Relaxed structures from a DFT study of these cases:
- O in place of one Cu atom in the top plane of the Cu(110) surface
- O in place of one Cu atom 1.2 Å below the Cu(110) surface
- O in place of one Cu atom 2.5 Å below the Cu(110) surface
- O in place of one Cu atom 3.7 Å below the Cu(110) surface

They can include metastable forms, forms that only their symmetry keeps from distorting, and reference structures, such as a clean host or a free molecule. Many lattices were held, and may come from another functional. Learned potentials proposed many of the starting structures, and made any amorphous part.

A slab (53 Cu and 1 O atoms), relaxed in rev-vdW-DF2 with the first 18 atoms held:
54
Lattice="7.6515 0 0 -2.5505 7.2139 0 0 0 23.7" pbc="T T F"
Cu 0 0 5.5
Cu 3.401 1.202 5.5
Cu -0.85 2.405 5.5
Cu 2.551 3.607 5.5
Cu -1.7 4.809 5.5
Cu 1.7 6.012 5.5
Cu 5.526 0.601 6.775
Cu 1.275 1.803 6.775
Cu 4.676 3.006 6.775
Cu 0.425 4.208 6.775
Cu 3.826 5.41 6.775
Cu -0.425 6.613 6.775
Cu 0 0 8.05
Cu 3.401 1.202 8.05
Cu -0.85 2.405 8.05
Cu 2.551 3.607 8.05
Cu -1.7 4.809 8.05
Cu 1.7 6.012 8.05
Cu 5.527 0.601 9.331
Cu 1.274 1.804 9.324
Cu 4.675 3.005 9.322
Cu 0.43 4.208 9.319
Cu 3.822 5.408 9.335
Cu -0.425 6.611 9.328
Cu 3.403 1.199 10.603
Cu 6.8 2.404 10.604
Cu 2.554 3.606 10.609
Cu 5.951 4.807 10.603
Cu 1.704 6.011 10.617
Cu 5.095 7.212 10.611
Cu 5.524 0.598 11.905
Cu 1.277 1.799 11.876
Cu 4.678 3.001 11.871
Cu 0.421 4.202 11.876
Cu 3.83 5.412 11.907
Cu -0.427 6.613 11.879
Cu 3.421 1.198 13.146
Cu 6.793 2.378 13.148
Cu 2.571 3.62 13.147
Cu 5.924 4.812 13.144
Cu 1.714 6.007 13.166
Cu 5.098 7.21 13.181
Cu 1.263 1.773 14.406
Cu 0.42 4.198 14.401
Cu -0.458 6.607 14.412
Cu 5.579 0.629 14.532
Cu 4.692 3.009 14.466
Cu 3.896 5.406 14.562
Cu 3.342 1.206 15.596
Cu -0.785 2.447 15.622
Cu 2.49 3.537 15.606
Cu -1.587 4.786 15.627
Cu 1.544 5.956 15.686
O 3.294 6.582 15.98

A slab (53 Cu and 1 O atoms), relaxed in rev-vdW-DF2 with the first 18 atoms held:
54
Lattice="7.6515 0 0 -2.5505 7.2139 0 0 0 23.7" pbc="T T F"
Cu 0 0 5.5
Cu 3.401 1.202 5.5
Cu -0.85 2.405 5.5
Cu 2.551 3.607 5.5
Cu -1.7 4.809 5.5
Cu 1.7 6.012 5.5
Cu 5.526 0.601 6.775
Cu 1.275 1.803 6.775
Cu 4.676 3.006 6.775
Cu 0.425 4.208 6.775
Cu 3.826 5.41 6.775
Cu -0.425 6.613 6.775
Cu 0 0 8.05
Cu 3.401 1.202 8.05
Cu -0.85 2.405 8.05
Cu 2.551 3.607 8.05
Cu -1.7 4.809 8.05
Cu 1.7 6.012 8.05
Cu 5.528 0.602 9.332
Cu 1.275 1.804 9.331
Cu 4.674 3.002 9.322
Cu 0.427 4.211 9.32
Cu 3.826 5.414 9.326
Cu -0.427 6.614 9.328
Cu 7.646 0.002 10.632
Cu 3.399 1.203 10.61
Cu -0.845 2.407 10.602
Cu 2.551 3.609 10.603
Cu -1.701 4.808 10.599
Cu 1.699 6.019 10.607
Cu 5.534 0.612 11.896
Cu 1.267 1.795 11.897
Cu 4.672 3.01 11.87
Cu 0.429 4.222 11.87
Cu 3.828 5.412 11.885
Cu -0.437 6.618 11.883
Cu -0.862 2.441 13.11
Cu 2.523 3.578 13.148
Cu -1.705 4.823 13.15
Cu 1.719 6.028 13.144
Cu 3.412 1.205 13.164
Cu -2.543 7.195 13.222
Cu 4.661 3.028 14.438
Cu 0.424 4.226 14.435
Cu 3.802 5.38 14.429
Cu -0.391 6.609 14.425
Cu 5.563 0.592 14.499
Cu 1.255 1.771 14.508
O 7.368 0.786 15.35
Cu 3.431 1.204 15.614
Cu 2.542 3.602 15.617
Cu -1.706 4.839 15.601
Cu 1.683 5.994 15.619
Cu 6.746 2.558 15.67

A slab (53 Cu and 1 O atoms), relaxed in rev-vdW-DF2 with the first 18 atoms held:
54
Lattice="7.6515 0 0 -2.5505 7.2139 0 0 0 23.7" pbc="T T F"
Cu 0 0 5.5
Cu 3.401 1.202 5.5
Cu -0.85 2.405 5.5
Cu 2.551 3.607 5.5
Cu -1.7 4.809 5.5
Cu 1.7 6.012 5.5
Cu 5.526 0.601 6.775
Cu 1.275 1.803 6.775
Cu 4.676 3.006 6.775
Cu 0.425 4.208 6.775
Cu 3.826 5.41 6.775
Cu -0.425 6.613 6.775
Cu 0 0 8.05
Cu 3.401 1.202 8.05
Cu -0.85 2.405 8.05
Cu 2.551 3.607 8.05
Cu -1.7 4.809 8.05
Cu 1.7 6.012 8.05
Cu 5.525 0.604 9.335
Cu 1.276 1.803 9.33
Cu 4.676 3.004 9.329
Cu 0.424 4.208 9.319
Cu 3.825 5.41 9.323
Cu -0.424 6.612 9.323
Cu 7.649 0.002 10.611
Cu 3.404 1.2 10.62
Cu 6.798 2.406 10.612
Cu 2.55 3.604 10.604
Cu 5.951 4.807 10.607
Cu 1.7 6.016 10.604
Cu 5.535 0.601 11.908
Cu 1.267 1.796 11.888
Cu 4.678 3.007 11.897
Cu 0.426 4.213 11.874
Cu 3.826 5.413 11.865
Cu -0.434 6.614 11.88
Cu 2.552 3.601 13.138
Cu 5.938 4.818 13.146
Cu 1.704 6.027 13.141
Cu 3.403 1.214 13.165
Cu -0.845 2.4 13.165
Cu 5.09 7.206 13.204
Cu 0.407 4.219 14.415
Cu 3.81 5.406 14.437
Cu -0.449 6.664 14.43
Cu 5.584 0.561 14.483
Cu 1.253 1.789 14.466
Cu 4.66 3.054 14.496
Cu 2.459 3.622 15.609
Cu -1.675 4.911 15.585
Cu 1.631 5.976 15.604
Cu 3.36 1.201 15.66
Cu -0.793 2.529 15.679
O 5.187 1.695 16.072

A slab (53 Cu and 1 O atoms), relaxed in rev-vdW-DF2 with the first 18 atoms held:
54
Lattice="7.6515 0 0 -2.5505 7.2139 0 0 0 23.7" pbc="T T F"
Cu 0 0 5.5
Cu 3.401 1.202 5.5
Cu -0.85 2.405 5.5
Cu 2.551 3.607 5.5
Cu -1.7 4.809 5.5
Cu 1.7 6.012 5.5
Cu 5.526 0.601 6.775
Cu 1.275 1.803 6.775
Cu 4.676 3.006 6.775
Cu 0.425 4.208 6.775
Cu 3.826 5.41 6.775
Cu -0.425 6.613 6.775
Cu 0 0 8.05
Cu 3.401 1.202 8.05
Cu -0.85 2.405 8.05
Cu 2.551 3.607 8.05
Cu -1.7 4.809 8.05
Cu 1.7 6.012 8.05
Cu 5.527 0.601 9.322
Cu 1.277 1.804 9.32
Cu 4.677 3.01 9.329
Cu 0.425 4.209 9.34
Cu 3.824 5.406 9.329
Cu -0.427 6.611 9.319
Cu 3.408 1.204 10.6
Cu -0.848 2.418 10.625
Cu 2.545 3.611 10.628
Cu -1.696 4.803 10.627
Cu 1.699 6 10.624
Cu 5.095 7.211 10.6
Cu 1.265 1.808 11.842
Cu -0.415 6.606 11.839
Cu 5.528 0.601 11.877
Cu 4.681 3.009 11.888
Cu 3.821 5.402 11.887
Cu 0.425 4.209 11.972
Cu 3.464 1.23 13.135
Cu 5.04 7.178 13.135
Cu 6.743 2.386 13.194
Cu 2.578 3.621 13.188
Cu 5.919 4.786 13.186
Cu 1.767 6.027 13.192
Cu 1.286 1.745 14.273
Cu -0.427 6.647 14.269
Cu 5.532 0.592 14.613
Cu 4.678 3.031 14.608
Cu 3.829 5.363 14.609
Cu 0.094 0.006 15.588
Cu 3.319 1.162 15.587
Cu -0.56 2.526 15.625
Cu 2.237 3.503 15.624
Cu -1.364 4.878 15.619
Cu 1.414 5.846 15.617
O 0.433 4.18 16.16

A slab (53 Cu and 1 O atoms), relaxed in rev-vdW-DF2 with the first 18 atoms held:
54
Lattice="7.6515 0 0 -2.5505 7.2139 0 0 0 23.7" pbc="T T F"
Cu 0 0 5.5
Cu 3.401 1.202 5.5
Cu -0.85 2.405 5.5
Cu 2.551 3.607 5.5
Cu -1.7 4.809 5.5
Cu 1.7 6.012 5.5
Cu 5.526 0.601 6.775
Cu 1.275 1.803 6.775
Cu 4.676 3.006 6.775
Cu 0.425 4.208 6.775
Cu 3.826 5.41 6.775
Cu -0.425 6.613 6.775
Cu 0 0 8.05
Cu 3.401 1.202 8.05
Cu -0.85 2.405 8.05
Cu 2.551 3.607 8.05
Cu -1.7 4.809 8.05
Cu 1.7 6.012 8.05
Cu 5.524 0.6 9.329
Cu 1.276 1.803 9.328
Cu 4.679 3.006 9.33
Cu 0.425 4.208 9.341
Cu 3.827 5.411 9.329
Cu -0.422 6.612 9.332
Cu 3.401 1.2 10.617
Cu -0.85 2.406 10.624
Cu 2.554 3.61 10.614
Cu -1.698 4.809 10.622
Cu 1.697 6.009 10.622
Cu -2.547 7.213 10.613
Cu 5.537 0.604 11.891
Cu 1.273 1.809 11.878
Cu 4.681 3.002 11.896
Cu 0.417 4.197 11.92
Cu 3.83 5.415 11.892
Cu -0.426 6.611 11.906
Cu 0.014 0.013 13.158
Cu 3.404 1.199 13.155
Cu -0.844 2.401 13.233
Cu 2.539 3.619 13.156
Cu -1.696 4.807 13.179
Cu 1.692 6.009 13.175
Cu 5.516 0.618 14.446
Cu 1.282 1.812 14.45
Cu 4.713 3.029 14.447
Cu 0.423 4.149 14.51
Cu 3.818 5.439 14.465
Cu -0.444 6.651 14.507
Cu 7.575 0.063 15.604
Cu 3.429 1.263 15.622
Cu 2.644 3.608 15.623
Cu 5.844 4.857 15.691
Cu 1.745 6.061 15.693
O 0.016 5.285 16.097

A slab (53 Cu and 1 O atoms), relaxed in rev-vdW-DF2 with the first 18 atoms held:
54
Lattice="7.6515 0 0 -2.5505 7.2139 0 0 0 23.7" pbc="T T F"
Cu 0 0 5.5
Cu 3.401 1.202 5.5
Cu -0.85 2.405 5.5
Cu 2.551 3.607 5.5
Cu -1.7 4.809 5.5
Cu 1.7 6.012 5.5
Cu 5.526 0.601 6.775
Cu 1.275 1.803 6.775
Cu 4.676 3.006 6.775
Cu 0.425 4.208 6.775
Cu 3.826 5.41 6.775
Cu -0.425 6.613 6.775
Cu 0 0 8.05
Cu 3.401 1.202 8.05
Cu -0.85 2.405 8.05
Cu 2.551 3.607 8.05
Cu -1.7 4.809 8.05
Cu 1.7 6.012 8.05
Cu 5.522 0.605 9.322
Cu 1.28 1.805 9.324
Cu 4.67 3.006 9.324
Cu 0.429 4.214 9.323
Cu 3.823 5.408 9.331
Cu -0.429 6.61 9.332
Cu 3.405 1.201 10.62
Cu 6.787 2.438 10.564
Cu 2.541 3.601 10.616
Cu 5.946 4.811 10.616
Cu 1.701 6.012 10.61
Cu -2.543 7.196 10.575
Cu 5.5 0.594 11.881
Cu 1.298 1.811 11.888
Cu 4.683 3.015 11.89
Cu 0.41 4.209 11.889
Cu 3.828 5.398 11.903
Cu -0.427 6.595 11.9
O 7.442 0.574 12.511
Cu 3.408 1.193 13.158
Cu -0.846 2.394 13.18
Cu 2.549 3.601 13.152
Cu 5.949 4.808 13.17
Cu 1.696 6.001 13.155
Cu 5.513 0.582 14.492
Cu 1.301 1.8 14.49
Cu 4.689 2.998 14.472
Cu 0.414 4.191 14.476
Cu 3.818 5.392 14.454
Cu -0.416 6.598 14.455
Cu -2.542 7.191 15.5
Cu 3.402 1.191 15.624
Cu 6.812 2.364 15.648
Cu 2.556 3.597 15.631
Cu 5.946 4.811 15.628
Cu 1.707 5.988 15.624

A slab (53 Cu and 1 O atoms), relaxed in rev-vdW-DF2 with the first 18 atoms held:
54
Lattice="7.6515 0 0 -2.5505 7.2139 0 0 0 23.7" pbc="T T F"
Cu 0 0 5.5
Cu 3.401 1.202 5.5
Cu -0.85 2.405 5.5
Cu 2.551 3.607 5.5
Cu -1.7 4.809 5.5
Cu 1.7 6.012 5.5
Cu 5.526 0.601 6.775
Cu 1.275 1.803 6.775
Cu 4.676 3.006 6.775
Cu 0.425 4.208 6.775
Cu 3.826 5.41 6.775
Cu -0.425 6.613 6.775
Cu 0 0 8.05
Cu 3.401 1.202 8.05
Cu -0.85 2.405 8.05
Cu 2.551 3.607 8.05
Cu -1.7 4.809 8.05
Cu 1.7 6.012 8.05
Cu 5.52 0.606 9.321
Cu 1.281 1.809 9.32
Cu 4.669 3.005 9.326
Cu 0.432 4.214 9.323
Cu 3.82 5.402 9.333
Cu -0.421 6.608 9.336
Cu -2.536 7.183 10.536
Cu 3.4 1.203 10.619
Cu 6.785 2.444 10.562
Cu 2.548 3.61 10.615
Cu -1.698 4.809 10.624
Cu 1.7 6.008 10.613
Cu 5.46 0.603 11.873
Cu 1.314 1.832 11.872
Cu 4.683 3.017 11.903
Cu 0.413 4.209 11.902
Cu 3.833 5.396 11.92
Cu -0.414 6.599 11.928
O 7.416 0.621 12.437
Cu 3.41 1.198 13.182
Cu 6.794 2.424 13.19
Cu 2.542 3.571 13.159
Cu -1.696 4.817 13.187
Cu 1.723 5.974 13.166
Cu -2.492 7.052 14.249
Cu 1.372 1.826 14.542
Cu 4.687 2.976 14.514
Cu 0.441 4.171 14.518
Cu 3.71 5.255 14.511
Cu -0.227 6.585 14.527
Cu 5.426 0.548 14.552
Cu 6.82 2.334 15.615
Cu -1.717 4.878 15.593
Cu 3.43 1.2 15.73
Cu 2.545 3.551 15.746
Cu 1.732 5.936 15.753

A slab (53 Cu and 1 O atoms), relaxed in rev-vdW-DF2 with the first 18 atoms held:
54
Lattice="7.6515 0 0 -2.5505 7.2139 0 0 0 23.7" pbc="T T F"
Cu 0 0 5.5
Cu 3.401 1.202 5.5
Cu -0.85 2.405 5.5
Cu 2.551 3.607 5.5
Cu -1.7 4.809 5.5
Cu 1.7 6.012 5.5
Cu 5.526 0.601 6.775
Cu 1.275 1.803 6.775
Cu 4.676 3.006 6.775
Cu 0.425 4.208 6.775
Cu 3.826 5.41 6.775
Cu -0.425 6.613 6.775
Cu 0 0 8.05
Cu 3.401 1.202 8.05
Cu -0.85 2.405 8.05
Cu 2.551 3.607 8.05
Cu -1.7 4.809 8.05
Cu 1.7 6.012 8.05
Cu 5.527 0.596 9.328
Cu 1.277 1.802 9.338
Cu 4.674 3.005 9.33
Cu 0.43 4.201 9.317
Cu 3.828 5.41 9.325
Cu -0.431 6.62 9.318
Cu 0.007 0.012 10.601
Cu 3.377 1.202 10.597
Cu -0.843 2.393 10.589
Cu 2.562 3.603 10.592
Cu -1.689 4.808 10.604
Cu 1.69 6.005 10.606
Cu 5.508 0.616 11.872
Cu 4.675 3.015 11.871
Cu 0.43 4.192 11.858
Cu 3.828 5.437 11.882
Cu -0.427 6.605 11.855
O 1.097 2.323 12.679
Cu 0.039 0.062 13.111
Cu 3.326 1.214 13.113
Cu 2.547 3.656 13.146
Cu 6.782 2.442 13.154
Cu -1.679 4.857 13.152
Cu 1.651 6.035 13.153
Cu 5.508 0.64 14.406
Cu 4.667 3.031 14.405
Cu 3.814 5.448 14.407
Cu -0.44 6.636 14.493
Cu 1.271 1.823 14.648
Cu 0.405 4.268 14.597
Cu 7.583 0.011 15.611
Cu 3.433 1.245 15.624
Cu 2.604 3.664 15.644
Cu 5.871 4.823 15.631
Cu 1.751 6.073 15.626
Cu 6.738 2.423 15.654

A slab (53 Cu and 1 O atoms), relaxed in rev-vdW-DF2 with the first 18 atoms held:
54
Lattice="7.6515 0 0 -2.5505 7.2139 0 0 0 23.7" pbc="T T F"
Cu 0 0 5.5
Cu 3.401 1.202 5.5
Cu -0.85 2.405 5.5
Cu 2.551 3.607 5.5
Cu -1.7 4.809 5.5
Cu 1.7 6.012 5.5
Cu 5.526 0.601 6.775
Cu 1.275 1.803 6.775
Cu 4.676 3.006 6.775
Cu 0.425 4.208 6.775
Cu 3.826 5.41 6.775
Cu -0.425 6.613 6.775
Cu 0 0 8.05
Cu 3.401 1.202 8.05
Cu -0.85 2.405 8.05
Cu 2.551 3.607 8.05
Cu -1.7 4.809 8.05
Cu 1.7 6.012 8.05
Cu 5.519 0.596 9.329
Cu 1.29 1.807 9.317
Cu 4.681 3.001 9.332
Cu 0.431 4.208 9.318
Cu 3.828 5.418 9.326
Cu -0.422 6.615 9.322
Cu 3.376 1.208 10.607
Cu 6.788 2.419 10.584
Cu 2.539 3.591 10.604
Cu -1.697 4.804 10.605
Cu 1.689 6.003 10.599
Cu 5.097 7.189 10.582
Cu 5.454 0.575 11.883
O 0.437 1.5 11.89
Cu 4.656 2.998 11.88
Cu 0.435 4.216 11.877
Cu 3.807 5.395 11.885
Cu -0.416 6.612 11.88
Cu 3.365 1.204 13.143
Cu 2.527 3.579 13.125
Cu -1.694 4.809 13.15
Cu -0.857 2.422 13.156
Cu 1.685 5.997 13.16
Cu 5.095 7.188 13.161
Cu 4.68 2.997 14.442
Cu 5.518 0.592 14.46
Cu 1.288 1.805 14.509
Cu 0.429 4.206 14.475
Cu 3.832 5.418 14.455
Cu -0.425 6.608 14.475
Cu 3.409 1.197 15.619
Cu 6.79 2.396 15.614
Cu 2.574 3.617 15.598
Cu 5.941 4.797 15.634
Cu 1.705 6.008 15.641
Cu 5.095 7.212 15.628
